Relaxed structures from a DFT study of the aqueous cleavage of the Si-Ge bond of Si(OH)3-GeH3 (a cluster model of SiGe) by HF; 3 further explicit waters

They can include metastable forms and fragments. Learned potentials proposed many of the starting structures.

The reactants' complex (1 F, 1 Ge, 13 H, 6 O and 1 Si atoms, singlet), relaxed in B3LYP-D4 in a continuum of water:
22
pbc="F F F"
O -1.379 -0.133 -1.151
Si 0.152 -0.796 -1.102
O 1.151 0.49 -0.95
O 0.268 -1.859 0.139
Ge 0.667 -1.954 -3.115
F -0.829 -1.21 2.472
O 1.994 1.376 1.495
O -1.95 2.052 0.442
O -0.529 1.133 2.503
H -2.136 -0.733 -1.241
H -0.703 -0.13 2.501
H -0.14 -1.646 1.015
H 0.701 -0.982 -4.312
H 2.044 -2.642 -3.019
H -0.39 -3.038 -3.411
H 1.462 0.798 -0.064
H 2.656 0.807 1.919
H 2.391 2.262 1.478
H -2.905 2.108 0.599
H -1.098 1.516 1.772
H 0.404 1.284 2.21
H -1.831 1.297 -0.18

The products' complex (1 F, 1 Ge, 13 H, 6 O and 1 Si atoms, singlet), relaxed in B3LYP-D4 in a continuum of water:
22
pbc="F F F"
O -1.58 -0.939 -1.036
Si -1.096 0.452 -1.704
O -0.796 1.622 -0.595
O 0.191 0.349 -2.679
Ge -1.642 -0.333 2.65
F -2.317 0.932 -2.629
O 2.257 -0.497 -1.164
O 1.862 1.685 0.399
O 0.482 -2.265 0.022
H -0.871 -1.491 -0.594
H -1.388 1.698 0.171
H -2.206 -1.696 2.216
H -0.147 -0.257 2.299
H -2.4 0.791 1.92
H -1.823 -0.16 4.169
H 2.302 0.298 -0.571
H 3.161 -0.67 -1.467
H 1.035 0.027 -2.266
H 2.313 2.498 0.123
H 0.937 1.791 0.092
H 0.495 -2.102 0.978
H 1.231 -1.733 -0.335

An intermediate (1 F, 1 Ge, 13 H, 6 O and 1 Si atoms, singlet), relaxed in B3LYP-D4 in a continuum of water:
22
pbc="F F F"
O 0.314 1.527 0.64
Si 1.111 0.057 0.384
O 0.387 -1.344 1.009
O 0.187 -0.103 -1.142
Ge 3.245 -0.074 -0.715
F 1.989 0.281 1.893
O -2.275 -1.897 0.802
O -2.29 -0.108 -1.061
O -2.298 2.154 0.191
H 0.592 1.957 1.462
H -2.448 -0.827 -0.357
H 0.496 -0.822 -1.712
H 3.188 -0.522 -2.198
H 4.217 -1.048 -0.004
H 3.957 1.302 -0.713
H -2.41 -2.809 0.5
H 0.708 -1.571 1.895
H -1.294 -1.794 0.912
H -2.463 0.788 -0.61
H -1.218 -0.115 -1.158
H -1.328 2.032 0.361
H -2.367 2.936 -0.379

An intermediate (1 F, 1 Ge, 13 H, 6 O and 1 Si atoms, singlet), relaxed in B3LYP-D4 in a continuum of water:
22
pbc="F F F"
O -0.24 1.63 1.726
Si -0.252 0.093 2.206
O 1.104 -0.636 1.65
O -1.599 -0.752 1.894
Ge -0.788 -2.122 -1.438
F -0.178 0.162 3.809
O -1.013 2.36 -0.765
O 2.606 0.591 -0.313
O 0.636 0.664 -1.952
H -0.541 1.897 0.821
H 1.208 -1.598 1.72
H -1.709 -1.218 1.035
H -1.621 -2.995 -2.47
H -1.948 -2.075 -0.33
H 0.007 -3.324 -0.77
H 2.193 0.107 0.44
H -1.951 2.191 -0.957
H -0.873 3.3 -0.966
H 3.34 0.032 -0.614
H 1.462 0.642 -1.334
H 0.001 1.338 -1.559
H 0.158 -0.286 -1.835
